Relaxed point defects in SnGe2O6 (P42/mnm)

Each is one defect in a periodic cell, named by the atoms that it adds and removes. Nearby atoms may have rearranged, and its site needn't be the most stable one. Unless it was free, the lattice is the bulk crystal's, which may come from another functional.

One interstitial Ge atom (Ge21O60Sn10, charge +3, atomic moments summing to 0.9 μB), loosely relaxed in r2SCAN+rVV10:
91
Lattice="0 4.5195 8.9246 9.0389 -4.5195 0 4.5195 9.0389 0" pbc="T T T"
O 5.937 6.03 -0.001
O 7.786 -1.587 0.179
O 1.272 1.545 0.184
Ge 6.413 -2.314 1.477
Ge 9.047 -2.277 1.51
Ge 11.306 2.243 1.482
Ge 2.641 2.277 1.478
Ge 6.714 2.26 1.489
Ge 6.864 6.741 1.493
O 5.453 -0.832 1.568
O 10.021 -0.769 1.551
O 3.601 0.792 1.567
O 8.04 0.868 1.601
O 5.43 3.634 1.559
O 10.021 3.639 1.569
O 12.597 5.251 1.556
O 3.554 5.365 1.576
O 8.148 5.368 1.555
O 5.539 8.134 1.607
O 7.833 -1.511 2.767
O 1.226 1.479 2.77
O 5.796 1.379 2.889
O 10.358 1.42 2.888
O 3.262 3.141 2.928
O 7.704 3.099 2.868
O 5.869 5.901 2.873
O 10.318 5.857 2.931
O 3.221 7.589 2.888
O 7.776 7.617 2.897
Ge 4.525 -0.021 3.012
Ge 9.034 0.183 3.025
Ge 9.009 4.433 2.974
Ge 4.564 4.568 2.979
Ge 4.548 8.824 3.032
O 3.633 0.771 4.447
O 9.905 3.682 4.448
O 0.848 3.753 4.423
O 12.752 5.282 4.422
O 9.946 8.223 4.444
O 8.125 0.789 4.483
Sn 2.253 2.282 4.477
Sn 6.734 2.272 4.461
O 5.406 3.766 4.46
O 8.169 5.233 4.457
O 3.656 5.301 4.459
Sn 6.829 6.726 4.473
Sn 11.329 6.726 4.475
Sn 2.276 6.76 4.485
O 5.442 8.214 4.491
Ge 9.036 -0.001 5.948
Ge 4.528 4.52 5.947
Ge 9.048 4.465 5.93
Ge 9.045 9.005 5.94
O 5.842 1.336 6.027
O 3.268 3.105 6.028
O 7.761 3.064 6.043
O 10.363 5.85 6.029
O 5.785 5.926 6.036
O 7.739 7.636 6.032
O 12.27 7.637 6.019
O 3.197 7.685 6.035
Ge 4.544 9.038 5.959
O 5.853 10.412 6.023
O 10.324 1.4 6.051
O 1.04 3.619 7.271
O 8.018 5.377 7.265
O 10.005 8.125 7.328
O 3.585 9.922 7.335
O 8.107 9.865 7.347
O 8.141 0.82 7.413
Ge 6.812 2.175 7.392
O 5.539 3.626 7.35
O 9.941 3.645 7.408
O 3.511 5.387 7.355
Ge 2.237 6.828 7.403
Ge 6.733 6.795 7.411
Ge 11.303 6.756 7.404
O 5.479 8.187 7.357
Ge 6.858 11.252 7.417
O 3.159 3.034 8.918
Sn 4.53 4.504 8.861
Sn 8.948 4.717 8.862
O 5.902 5.973 8.915
O 10.443 6.004 8.918
O 7.644 7.494 8.92
O 12.17 7.512 8.916
O 3.175 7.563 8.866
Sn 9.03 8.943 8.9
Sn 4.549 9.1 8.91
O 10.401 10.481 8.864
Sn 4.625 13.318 8.87

One interstitial Sn atom (Ge20O60Sn11, charge +4), loosely relaxed in r2SCAN+rVV10:
91
Lattice="0 4.5195 8.9246 9.0389 -4.5195 0 4.5195 9.0389 0" pbc="T T T"
O 7.815 -1.583 0.09
O 5.724 1.556 0.103
O 3.186 3.029 0.057
Sn 9.627 -2.366 1.484
Ge 6.681 -2.316 1.473
Ge 4.047 2.341 1.518
Ge 6.859 2.285 1.476
Ge 11.214 2.267 1.496
O 5.346 3.656 1.533
O 12.665 5.295 1.529
Ge 6.803 6.737 1.483
O 5.536 -0.883 1.594
O 10.043 -0.506 1.569
O 3.537 0.665 1.576
O 7.962 0.848 1.592
O 9.955 3.663 1.559
O 3.514 5.431 1.607
O 8.082 5.359 1.56
O 5.464 8.085 1.588
O 7.898 -1.525 2.79
O 5.623 1.515 2.782
O 10.262 1.503 2.926
O 7.674 3.138 2.884
O 3.276 3.169 2.914
O 5.85 5.884 2.878
O 10.362 5.877 2.877
O 3.142 7.611 2.886
O 7.737 7.571 2.897
Ge 4.516 -0.159 3.014
Ge 9.005 0.162 3.009
O 1.267 1.192 3.039
Ge 9.021 4.506 2.975
Ge 4.472 4.698 3.055
Ge 4.505 8.802 3.051
O 3.678 0.757 4.426
O 8.069 0.78 4.445
O 0.856 3.751 4.399
O 9.964 8.22 4.444
Sn 2.268 2.245 4.453
Sn 6.694 2.297 4.464
Sn 11.255 2.29 4.519
O 9.886 3.743 4.46
O 5.379 3.815 4.467
O 12.654 5.187 4.46
O 3.602 5.349 4.516
O 8.153 5.256 4.461
Sn 6.798 6.715 4.496
Sn 11.339 6.709 4.452
O 5.327 8.089 4.515
Ge 9.02 -0.015 5.911
Ge 9.034 9.023 5.932
O 5.825 1.365 6.021
O 3.246 3.098 6.014
O 7.765 3.068 6.031
Ge 4.504 4.524 5.977
Ge 9.029 4.485 5.953
O 10.286 5.906 6.018
O 12.229 7.644 5.994
O 7.695 7.669 6.038
Ge 4.508 8.998 5.95
O 5.849 10.356 5.993
O 10.314 1.367 6.052
O 5.768 5.93 6.071
O 3.174 7.632 6.104
O 0.97 3.541 7.229
O 5.566 3.617 7.328
O 7.959 5.391 7.303
O 9.973 8.179 7.329
O 8.094 9.889 7.334
O 3.5 9.953 7.261
O 8.089 0.771 7.36
Ge 6.852 2.173 7.402
O 9.965 3.648 7.419
O 3.568 5.337 7.398
Ge 6.679 6.843 7.418
Ge 11.224 6.799 7.378
O 5.417 8.218 7.398
Ge 6.805 11.234 7.381
Ge 2.251 6.736 7.458
O 1.37 5.818 8.822
Sn 4.567 13.28 8.824
O 3.117 2.986 8.907
Sn 4.567 4.344 8.876
Sn 8.935 4.692 8.86
O 10.37 6.055 8.9
O 7.624 7.532 8.899
O 12.119 7.486 8.911
Sn 9.027 9.033 8.899
Sn 4.396 9.242 8.858
O 5.905 10.524 8.911
O 10.436 10.521 8.893

One interstitial Sn atom (Ge20O60Sn11, charge +2), loosely relaxed in r2SCAN+rVV10:
91
Lattice="0 4.5195 8.9246 9.0389 -4.5195 0 4.5195 9.0389 0" pbc="T T T"
O 5.941 6.027 0.006
O 7.772 -1.572 0.07
Ge 6.651 -2.313 1.461
Ge 11.225 2.212 1.471
Ge 6.694 2.305 1.487
Ge 2.996 2.391 1.518
O 12.653 5.3 1.523
Ge 6.852 6.787 1.489
Sn 9.616 -2.38 1.553
O 5.517 -0.899 1.574
O 9.902 -0.443 1.553
O 3.728 0.767 1.579
O 7.933 0.936 1.589
O 5.345 3.62 1.556
O 9.982 3.645 1.559
O 3.505 5.344 1.591
O 8.132 5.406 1.558
O 5.482 8.128 1.587
O 7.861 -1.518 2.79
O 3.167 7.573 2.848
O 5.796 1.409 2.914
O 10.274 1.497 2.923
O 7.668 3.169 2.872
O 5.878 5.915 2.861
O 10.37 5.853 2.872
O 7.752 7.647 2.903
Ge 4.589 -0.056 3.016
Ge 8.953 0.209 2.99
Ge 9.019 4.482 2.966
Ge 4.575 4.622 3.027
O 3.412 3.162 3.1
Ge 4.497 8.771 3.084
O 1.145 1.148 3.21
O 0.841 3.745 4.377
Sn 11.337 6.705 4.441
O 3.678 0.762 4.452
O 8.091 0.784 4.473
Sn 2.249 2.239 4.506
Sn 6.736 2.304 4.471
Sn 11.292 2.264 4.488
O 9.89 3.711 4.451
O 5.473 3.851 4.503
O 12.588 5.131 4.49
O 8.193 5.278 4.456
O 3.678 5.361 4.485
Sn 6.827 6.734 4.488
O 9.957 8.199 4.457
O 5.289 8.035 4.552
Ge 9.029 -0.035 5.904
Ge 9.055 4.479 5.945
Ge 9.053 9.026 5.936
O 5.832 1.368 6.024
O 10.31 1.356 5.999
O 3.254 3.109 6.028
O 7.774 3.074 6.045
Ge 4.534 4.537 5.967
O 10.33 5.882 6.015
O 12.248 7.612 5.991
O 7.721 7.678 6.035
Ge 4.494 8.997 5.973
O 5.849 10.354 6.036
O 5.816 5.924 6.065
O 3.151 7.635 6.079
O 0.967 3.534 7.229
O 8.063 0.752 7.333
O 5.549 3.606 7.337
O 8.017 5.421 7.253
O 9.992 8.158 7.325
O 3.55 9.932 7.327
O 8.117 9.903 7.346
Ge 6.836 2.177 7.406
O 9.941 3.659 7.411
O 3.56 5.345 7.351
Ge 2.203 6.743 7.403
Ge 6.723 6.83 7.42
Ge 11.255 6.759 7.385
O 5.466 8.206 7.363
Ge 6.834 11.255 7.409
O 1.269 5.833 8.708
O 3.26 7.548 8.771
Sn 4.547 13.287 8.817
O 3.137 3.056 8.911
Sn 4.59 4.453 8.87
Sn 8.864 4.714 8.863
O 5.896 5.992 8.909
O 10.359 6.04 8.881
O 12.127 7.473 8.915
O 7.601 7.578 8.919
Sn 9.031 9 8.904
Sn 4.523 9.149 8.895
O 10.446 10.479 8.888

O in place of one Ge atom (Ge19O61Sn10, charge -2), loosely relaxed in r2SCAN+rVV10:
90
Lattice="0 4.5195 8.9246 9.0389 -4.5195 0 4.5195 9.0389 0" pbc="T T T"
O 7.62 -1.479 0.032
Sn 9.015 -0.008 0.006
O 3.099 3.089 0
O 7.622 3.064 0
Sn 4.645 8.945 0.07
Ge 11.25 2.227 1.435
Ge 6.678 -2.217 1.496
Ge 2.284 2.282 1.51
Ge 6.772 2.259 1.49
O 12.422 5.287 1.493
Ge 6.791 6.772 1.459
O 5.55 8.025 1.503
O 5.44 -0.857 1.563
O 9.986 -0.824 1.566
O 3.648 0.918 1.555
O 8.118 0.914 1.586
O 5.443 3.602 1.56
O 9.963 3.637 1.584
O 3.598 5.43 1.561
O 8.129 5.412 1.561
O 1.372 1.428 2.778
O 12.584 4.646 2.774
O 3.222 7.625 2.77
O 7.701 -1.38 2.852
O 5.866 1.358 2.891
O 10.384 1.381 2.898
O 3.22 3.206 2.913
O 7.703 3.166 2.888
O 5.909 5.809 2.871
O 10.311 5.941 2.904
O 7.759 7.64 2.885
Ge 4.498 0 2.975
Ge 9.043 -0.013 2.981
Ge 4.532 4.527 2.968
Ge 9.007 4.552 2.982
Sn 2.167 2.176 4.407
O 9.896 3.744 4.449
Sn 6.702 6.836 4.444
O 3.708 0.815 4.466
O 8.208 0.827 4.46
Sn 6.78 2.263 4.464
O 0.828 3.719 4.477
O 5.371 3.708 4.463
O 8.166 5.341 4.474
O 3.722 5.391 4.453
Sn 2.283 6.814 4.466
Sn 11.336 6.772 4.48
O 9.912 8.231 4.454
O 5.315 8.179 4.564
O 12.83 5.57 4.699
Ge 4.522 4.506 5.937
Ge 4.551 9.037 5.918
Ge 9.061 9.011 5.944
Ge 9.039 0.012 5.981
O 5.905 1.333 6.042
O 10.372 1.374 6.026
O 7.726 3.142 6.042
O 3.189 3.157 5.97
Ge 9.028 4.55 5.951
O 7.735 7.65 6.043
O 5.886 5.828 6.052
O 10.348 5.905 6.056
O 3.131 7.711 6.061
O 12.167 7.781 6.073
O 5.944 10.361 6.078
O 0.955 3.601 7.327
O 5.456 3.604 7.339
O 3.588 5.422 7.331
O 8.179 9.934 7.323
O 8.171 0.9 7.428
Ge 6.807 2.228 7.443
O 9.937 3.629 7.353
O 8.101 5.405 7.363
Ge 2.24 6.795 7.44
Ge 6.772 6.777 7.42
Ge 11.325 6.787 7.427
O 5.425 8.097 7.371
O 9.965 8.13 7.364
O 3.614 9.961 7.383
Ge 6.842 11.29 7.395
O 3.181 3.031 8.872
Sn 4.519 4.532 8.897
O 5.968 5.942 8.922
O 1.414 5.993 8.922
O 10.427 5.967 8.897
O 12.124 7.598 8.92
Sn 9.036 9.03 8.917
Sn 4.54 9.052 8.916
O 6.041 10.403 8.87
O 10.411 10.517 8.916

O in place of one Ge atom (Ge19O61Sn10, charge -4), loosely relaxed in r2SCAN+rVV10:
90
Lattice="0 4.5195 8.9246 9.0389 -4.5195 0 4.5195 9.0389 0" pbc="T T T"
Sn 4.538 4.523 0.009
Sn 4.509 9.053 0.195
Ge 6.792 6.781 1.433
O 5.549 7.999 1.437
Ge 6.782 -2.248 1.454
O 5.486 -0.867 1.527
O 9.953 -0.815 1.532
O 3.657 0.912 1.536
Ge 2.286 2.318 1.472
Ge 6.778 2.268 1.473
Ge 11.274 2.278 1.502
O 9.874 3.618 1.54
O 12.528 5.552 1.487
O 8.11 0.953 1.571
O 5.436 3.589 1.567
O 3.603 5.407 1.554
O 8.094 5.393 1.55
O 1.344 1.487 2.699
O 12.133 3.156 2.783
O 7.871 7.568 2.805
O 7.656 -1.27 2.876
Ge 4.538 -0.028 2.935
O 10.346 1.34 2.923
O 5.877 1.35 2.875
O 3.205 3.204 2.903
O 7.682 3.186 2.883
O 5.893 5.819 2.875
O 10.332 5.924 2.883
Ge 9.049 -0.001 2.99
Ge 4.509 4.529 2.973
Ge 9.047 4.549 2.959
O 5.893 8.571 3.999
O 3.738 0.836 4.419
Sn 2.12 2.104 4.374
Sn 6.787 2.26 4.445
O 5.353 3.684 4.449
Sn 6.771 6.813 4.407
Sn 11.364 6.756 4.445
Sn 2.363 6.89 4.417
O 8.203 0.829 4.484
O 0.788 3.663 4.489
O 9.848 3.712 4.459
O 3.689 5.347 4.467
O 8.195 5.353 4.456
O 9.897 8.203 4.453
O 12.757 5.423 4.588
O 4.882 7.803 4.811
O 3.123 3.138 5.945
Ge 4.491 4.489 5.917
Ge 9.03 4.546 5.944
Ge 9.043 9.031 5.911
Ge 9.051 0.013 6
O 5.889 1.336 6.016
O 10.385 1.361 5.984
O 7.68 3.185 6.018
O 5.927 5.79 6.021
O 7.686 7.686 6.019
Ge 4.389 9.103 5.993
O 10.368 5.896 6.051
O 3.001 7.762 6.137
O 12.17 7.753 6.07
O 5.851 10.355 6.067
O 5.402 3.592 7.292
O 3.599 5.425 7.313
O 8.128 5.471 7.335
O 9.92 8.141 7.338
O 8.132 9.943 7.275
O 8.156 0.941 7.395
Ge 6.792 2.251 7.418
O 0.909 3.629 7.39
O 9.871 3.608 7.364
Ge 2.184 6.755 7.425
Ge 6.74 6.787 7.391
Ge 11.281 6.826 7.446
O 5.376 8.101 7.368
O 3.584 10.001 7.429
Ge 6.771 11.323 7.382
O 3.191 3.007 8.839
O 7.519 3.192 8.863
Sn 4.524 4.509 8.884
Sn 8.998 4.559 8.921
O 5.953 5.949 8.896
O 1.441 5.967 8.903
O 10.433 5.988 8.922
O 3.086 7.618 8.902
O 7.58 7.614 8.889
O 12.08 7.636 8.919
Sn 9 9.071 8.89
O 6.049 10.372 8.853
O 10.383 10.539 8.864

O in place of one Ge atom (Ge19O61Sn10, charge -1, atomic moments summing to 0.9 μB), loosely relaxed in r2SCAN+rVV10:
90
Lattice="0 4.5195 8.9246 9.0389 -4.5195 0 4.5195 9.0389 0" pbc="T T T"
O 7.633 -1.496 0.041
Sn 9.012 -0.007 0.005
O 5.968 1.418 0.002
O 1.397 1.486 0.005
O 3.087 3.101 0.009
O 7.616 3.066 0
Sn 4.533 4.54 0.003
O 10.453 5.961 0.01
Sn 4.648 8.942 0.032
Ge 11.25 2.24 1.422
Ge 6.677 -2.205 1.502
Ge 2.273 2.286 1.516
Ge 6.765 2.263 1.491
O 12.457 5.234 1.549
Ge 6.801 6.765 1.456
O 5.555 8.023 1.465
O 5.423 -0.87 1.57
O 9.984 -0.815 1.574
O 3.635 0.925 1.55
O 8.123 0.918 1.589
O 5.436 3.612 1.566
O 9.947 3.617 1.573
O 8.144 5.417 1.566
O 3.609 5.473 1.57
O 12.857 4.561 2.737
O 1.369 1.426 2.796
O 12.195 3.223 2.819
O 7.701 -1.388 2.856
O 5.86 1.357 2.888
O 10.414 1.407 2.894
O 3.214 3.219 2.906
O 7.691 3.165 2.891
O 5.904 5.826 2.871
O 10.364 5.881 2.899
O 7.742 7.652 2.887
Ge 4.479 0.016 2.969
Ge 9.043 -0.002 2.976
Ge 4.53 4.538 2.974
Ge 9 4.533 2.983
Sn 2.185 2.198 4.407
Sn 6.696 6.843 4.443
O 9.888 8.238 4.446
O 3.701 0.825 4.465
O 8.207 0.829 4.454
Sn 6.766 2.263 4.465
O 0.834 3.73 4.466
O 5.366 3.716 4.466
O 9.88 3.729 4.456
O 3.719 5.401 4.458
O 8.173 5.352 4.469
Sn 2.268 6.801 4.495
Sn 11.284 6.797 4.463
O 5.272 8.178 4.553
O 12.829 5.574 4.688
Ge 4.52 4.51 5.944
Ge 9.016 4.543 5.949
Ge 9.048 9.019 5.942
Ge 9.04 0.012 5.965
O 5.9 1.329 6.044
O 10.365 1.372 6.043
O 7.718 3.138 6.044
O 3.189 3.157 5.977
O 10.361 5.891 6.04
O 7.714 7.663 6.038
O 12.189 7.735 6.043
Ge 4.569 9.007 5.956
O 5.879 5.84 6.051
O 3.124 7.722 6.068
O 5.935 10.355 6.063
O 0.953 3.59 7.307
O 5.458 3.604 7.348
O 3.582 5.428 7.336
O 9.963 8.123 7.348
O 8.179 9.937 7.325
O 8.158 0.879 7.41
Ge 6.803 2.226 7.444
O 9.932 3.631 7.352
O 8.103 5.409 7.36
Ge 6.774 6.772 7.425
Ge 11.314 6.779 7.421
O 5.423 8.091 7.39
O 3.62 9.961 7.364
Ge 6.84 11.285 7.396
Ge 2.235 6.802 7.454
O 3.184 3.025 8.87
Sn 4.511 4.534 8.9
O 10.436 5.959 8.891
O 12.121 7.602 8.908
Sn 9.036 9.025 8.914
O 6.041 10.399 8.869

O in place of one Ge atom (Ge19O61Sn10, charge -3, atomic moments summing to 0.9 μB), loosely relaxed in r2SCAN+rVV10:
90
Lattice="0 4.5195 8.9246 9.0389 -4.5195 0 4.5195 9.0389 0" pbc="T T T"
O 10.421 1.473 0.004
O 12.093 3.095 0.001
Sn 4.538 4.512 0.016
Sn 4.513 9.042 0.203
Ge 6.779 -2.265 1.449
Ge 6.788 6.785 1.427
O 5.475 -0.879 1.537
O 9.948 -0.845 1.535
O 3.625 0.884 1.55
Ge 2.276 2.289 1.469
Ge 6.778 2.261 1.468
Ge 11.281 2.273 1.508
O 9.889 3.618 1.532
O 12.514 5.525 1.485
O 5.585 8.054 1.485
O 8.091 0.928 1.558
O 5.448 3.598 1.574
O 3.594 5.391 1.555
O 8.081 5.387 1.553
O 1.304 1.511 2.747
O 12.138 3.112 2.82
O 7.857 7.553 2.841
O 7.651 -1.292 2.881
Ge 4.541 -0.027 2.944
O 10.313 1.32 2.901
O 5.868 1.352 2.871
O 3.204 3.189 2.896
O 7.693 3.168 2.876
Ge 9.059 4.526 2.947
O 5.875 5.839 2.871
O 10.319 5.919 2.885
Ge 9.023 -0.017 2.986
Ge 4.504 4.526 2.969
O 6.044 8.819 4.042
O 3.733 0.852 4.42
Sn 2.15 2.177 4.398
Sn 6.785 2.258 4.446
Sn 11.326 2.307 4.407
O 5.359 3.697 4.449
Sn 6.813 6.735 4.395
Sn 11.355 6.741 4.448
O 8.19 0.819 4.487
O 0.789 3.685 4.495
O 9.855 3.704 4.46
O 8.2 5.302 4.454
O 3.694 5.35 4.465
O 9.896 8.208 4.456
O 12.717 5.38 4.585
O 5.107 7.983 4.666
Ge 4.49 4.493 5.923
Ge 9.042 4.527 5.949
Ge 9.04 9.042 5.91
Ge 9.03 0.009 6.011
O 5.875 1.347 6.018
O 10.376 1.362 6
O 3.133 3.147 5.964
O 7.693 3.17 6.022
O 5.873 5.852 6.004
O 10.349 5.899 6.049
O 7.665 7.69 5.979
Ge 4.362 9.131 6.007
O 3.101 7.691 6.076
O 12.175 7.726 6.072
O 5.82 10.401 6.069
O 5.422 3.615 7.29
O 3.59 5.41 7.321
O 8.107 5.456 7.324
O 5.381 8.132 7.334
O 9.912 8.14 7.332
O 8.105 9.93 7.273
O 8.139 0.922 7.402
Ge 6.791 2.248 7.42
O 0.907 3.642 7.403
O 9.923 3.621 7.353
Ge 2.217 6.754 7.422
Ge 6.738 6.794 7.388
Ge 11.269 6.821 7.45
O 3.547 9.969 7.443
Ge 6.757 11.324 7.394
O 3.192 2.998 8.842
O 7.53 3.178 8.863
Sn 4.523 4.504 8.889
Sn 9.006 4.544 8.915
O 1.433 5.974 8.902
O 5.929 5.968 8.889
O 3.104 7.593 8.905
O 7.577 7.613 8.879
Sn 8.998 9.071 8.887
O 6.014 10.399 8.864
O 10.367 10.547 8.86

O in place of one Ge atom (Ge19O61Sn10, charge +1, atomic moments summing to 0.8 μB), loosely relaxed in r2SCAN+rVV10:
90
Lattice="0 4.5195 8.9246 9.0389 -4.5195 0 4.5195 9.0389 0" pbc="T T T"
O 7.641 -1.523 0.045
O 5.951 1.436 0.016
O 1.405 1.484 0.005
O 7.63 3.053 0.012
Sn 4.542 4.551 0.005
O 10.45 5.958 0.017
Ge 11.234 2.207 1.408
O 5.659 8.176 1.442
Ge 6.65 -2.186 1.498
Ge 2.321 2.318 1.462
Ge 6.77 2.265 1.496
Ge 6.844 6.734 1.491
O 5.407 -0.852 1.569
O 9.972 -0.887 1.598
O 3.574 0.916 1.588
O 8.126 0.893 1.583
O 5.443 3.634 1.58
O 9.953 3.597 1.571
O 12.484 5.184 1.559
O 8.142 5.395 1.568
O 3.604 5.46 1.574
O 3.885 8.953 2.653
O 1.294 1.475 2.805
O 12.174 3.223 2.796
O 7.705 -1.41 2.853
O 5.849 1.364 2.888
O 10.415 1.39 2.891
O 7.698 3.15 2.893
O 3.205 3.2 2.896
O 5.857 5.91 2.87
O 10.367 5.87 2.881
O 7.75 7.655 2.892
Ge 4.489 0.022 2.984
Ge 9.026 0.005 2.976
Ge 4.535 4.548 2.978
Ge 9.015 4.504 2.982
O 0.832 3.707 4.441
Sn 11.256 6.802 4.448
O 3.665 0.823 4.461
O 8.195 0.812 4.452
Sn 2.265 2.275 4.472
Sn 6.764 2.264 4.468
O 5.361 3.726 4.466
O 9.882 3.717 4.457
O 8.175 5.341 4.46
O 3.705 5.387 4.453
Sn 2.262 6.795 4.499
Sn 6.739 6.845 4.465
O 5.359 8.248 4.536
O 9.876 8.256 4.456
O 12.734 5.459 4.677
Ge 9.038 -0.001 5.943
Ge 9.016 4.531 5.948
O 5.86 1.354 6.04
O 10.359 1.358 6.034
O 7.704 3.144 6.044
O 3.207 3.181 6.028
Ge 4.538 4.539 5.955
O 10.36 5.885 6.031
O 12.225 7.679 6.015
Ge 4.602 8.992 5.973
Ge 9.038 9.034 5.959
O 5.87 5.876 6.053
O 3.171 7.682 6.057
O 7.734 7.666 6.058
O 5.908 10.404 6.054
O 0.943 3.609 7.318
O 9.941 3.62 7.342
O 3.583 5.433 7.343
O 9.991 8.132 7.343
O 8.113 0.875 7.365
Ge 6.774 2.244 7.437
O 5.453 3.623 7.369
O 8.102 5.399 7.362
Ge 2.243 6.796 7.432
Ge 6.789 6.773 7.442
Ge 11.32 6.754 7.407
O 5.464 8.123 7.398
O 3.63 9.935 7.35
O 8.155 9.943 7.356
Ge 6.813 11.293 7.424
O 3.13 3.072 8.914
Sn 0.062 4.476 8.894
Sn 9.011 4.488 8.922
Sn 4.499 4.56 8.909
O 10.443 5.923 8.882
O 3.108 7.625 8.911
O 12.143 7.567 8.906
Sn 9.052 9.003 8.913
O 6.007 10.457 8.913

O in place of one Sn atom (Ge20O61Sn9, charge -2), loosely relaxed in r2SCAN+rVV10:
90
Lattice="0 4.5195 8.9246 9.0389 -4.5195 0 4.5195 9.0389 0" pbc="T T T"
O 7.608 -1.428 0.005
Sn 9.066 -0.013 0.003
O 1.417 1.456 0.009
O 10.526 1.467 0.003
O 7.617 3.078 0.001
O 12.193 3.112 0.103
O 12.676 4.646 0.224
Ge 6.719 -2.229 1.45
Ge 2.232 2.216 1.435
Ge 6.782 2.252 1.486
Ge 11.302 2.26 1.541
O 12.544 5.27 1.509
Ge 6.746 6.812 1.48
O 5.45 -0.872 1.571
O 9.987 -0.858 1.589
O 3.622 0.895 1.583
O 8.139 0.907 1.573
O 5.444 3.598 1.568
O 9.966 3.632 1.558
O 3.613 5.421 1.587
O 8.124 5.427 1.594
O 5.496 8.082 1.59
O 7.74 -1.427 2.834
O 5.878 1.35 2.886
O 1.307 1.365 2.865
O 10.385 1.376 2.918
O 3.177 3.143 2.864
O 7.714 3.16 2.881
O 5.898 5.815 2.905
O 10.389 5.888 2.874
O 3.187 7.676 2.907
O 7.755 7.655 2.905
Ge 4.646 8.927 2.892
Ge 4.525 -0.003 2.977
Ge 9.056 -0.001 2.997
Ge 4.53 4.493 2.969
Ge 9.051 4.52 2.964
O 3.675 0.803 4.445
Sn 2.25 2.263 4.444
O 5.359 3.667 4.447
O 12.75 5.3 4.407
O 8.214 0.79 4.457
Sn 6.818 2.238 4.464
O 0.827 3.694 4.475
O 9.891 3.707 4.457
O 3.713 5.331 4.459
O 8.257 5.363 4.453
Sn 2.298 6.791 4.497
Sn 6.802 6.76 4.456
Sn 11.347 6.766 4.452
O 5.368 8.177 4.471
O 9.91 8.228 4.462
Ge 4.542 4.487 5.946
Ge 9.054 4.537 5.95
Ge 4.524 9.039 5.933
Ge 9.04 9.055 5.946
O 5.817 1.388 6.01
O 10.432 1.352 6.031
O 3.21 3.142 6.009
O 7.651 3.276 5.994
O 5.896 5.852 6.033
O 10.402 5.891 6.035
O 7.726 7.667 6.033
O 12.206 7.699 6.038
O 5.877 10.353 5.999
Ge 9.085 -0.006 6.096
O 3.181 7.704 6.07
O 8.143 1.056 7.196
O 9.958 3.637 7.334
O 3.635 5.424 7.326
O 5.449 8.129 7.339
O 8.097 9.938 7.32
Ge 6.822 2.248 7.409
O 0.921 3.582 7.356
O 5.46 3.617 7.351
O 8.16 5.456 7.37
Ge 6.783 6.779 7.431
Ge 11.32 6.827 7.425
O 9.973 8.162 7.371
O 3.625 9.989 7.35
Ge 6.71 11.362 7.429
Ge 2.217 6.725 7.488
O 3.15 3.02 8.917
Sn 4.493 4.515 8.909
O 5.956 5.946 8.92
O 3.131 7.623 8.917
Sn 4.534 9.055 8.917
Sn 8.999 9.085 8.915
O 6.006 10.417 8.921
O 10.411 10.534 8.902

O in place of one Sn atom (Ge20O61Sn9, charge -4), loosely relaxed in r2SCAN+rVV10:
90
Lattice="0 4.5195 8.9246 9.0389 -4.5195 0 4.5195 9.0389 0" pbc="T T T"
O 7.533 -1.359 0
Sn 4.49 -0.008 0.012
Sn 9.039 -0.044 0.009
O 1.489 1.422 0.005
O 10.427 1.385 0.003
O 12.14 3 0.022
Sn 9.029 4.554 0.007
Ge 2.227 2.209 1.449
Ge 6.824 -2.305 1.498
Ge 6.783 2.255 1.488
Ge 11.332 2.286 1.457
Ge 6.709 6.837 1.474
O 5.456 -0.908 1.573
O 9.927 -0.922 1.607
O 3.651 0.904 1.603
O 8.127 0.926 1.575
O 5.444 3.588 1.561
O 9.935 3.635 1.586
O 3.614 5.395 1.599
O 8.088 5.429 1.582
O 5.453 8.094 1.567
O 12.556 5.488 1.778
Ge 4.534 9.006 2.807
O 7.637 -1.257 2.93
O 1.378 1.322 2.885
O 5.885 1.344 2.903
O 10.383 1.358 2.881
O 3.177 3.145 2.872
O 7.696 3.172 2.896
O 5.884 5.813 2.902
O 10.291 5.941 2.934
O 3.168 7.653 2.896
O 7.737 7.661 2.903
Ge 4.553 -0.037 2.98
Ge 9.035 0.013 2.997
Ge 4.523 4.488 2.963
Ge 9.026 4.552 2.973
Sn 2.264 2.231 4.442
Sn 6.763 6.786 4.446
O 5.326 8.186 4.431
O 3.703 0.8 4.455
O 8.266 0.84 4.5
Sn 6.814 2.237 4.475
Sn 11.296 2.262 4.462
O 0.836 3.67 4.46
O 5.356 3.672 4.452
O 9.86 3.709 4.468
O 3.692 5.328 4.453
O 12.736 5.319 4.469
O 8.197 5.354 4.477
Sn 11.338 6.758 4.48
O 9.896 8.215 4.493
Ge 4.515 4.508 5.936
Ge 4.515 9.015 5.918
Ge 9.129 -0.079 6.047
O 5.827 1.381 6.031
O 3.223 3.13 5.996
O 7.633 3.26 6.017
Ge 9.04 4.547 5.961
O 1.395 5.841 6.025
O 5.869 5.861 6.025
O 3.167 7.664 6.049
O 7.695 7.677 6.029
Ge 9.037 9.038 5.962
O 5.898 10.323 6.002
O 10.383 5.89 6.065
O 12.198 7.71 6.056
O 8.145 1.093 7.167
O 0.964 3.559 7.32
O 5.422 3.636 7.346
O 9.928 3.594 7.328
O 3.636 5.419 7.335
O 5.436 8.112 7.339
O 3.617 9.932 7.311
O 8.106 9.943 7.337
Ge 6.739 2.312 7.444
O 8.118 5.438 7.363
Ge 6.774 6.776 7.432
O 9.939 8.145 7.364
Ge 6.731 11.333 7.424
Ge 2.233 6.728 7.48
Ge 11.344 6.812 7.495
O 8.358 0.662 8.509
O 3.139 3.027 8.915
O 5.949 5.945 8.922
O 3.124 7.645 8.921
O 7.609 7.606 8.92
Sn 4.517 9.075 8.911
O 6.001 10.414 8.913
O 10.401 10.544 8.92
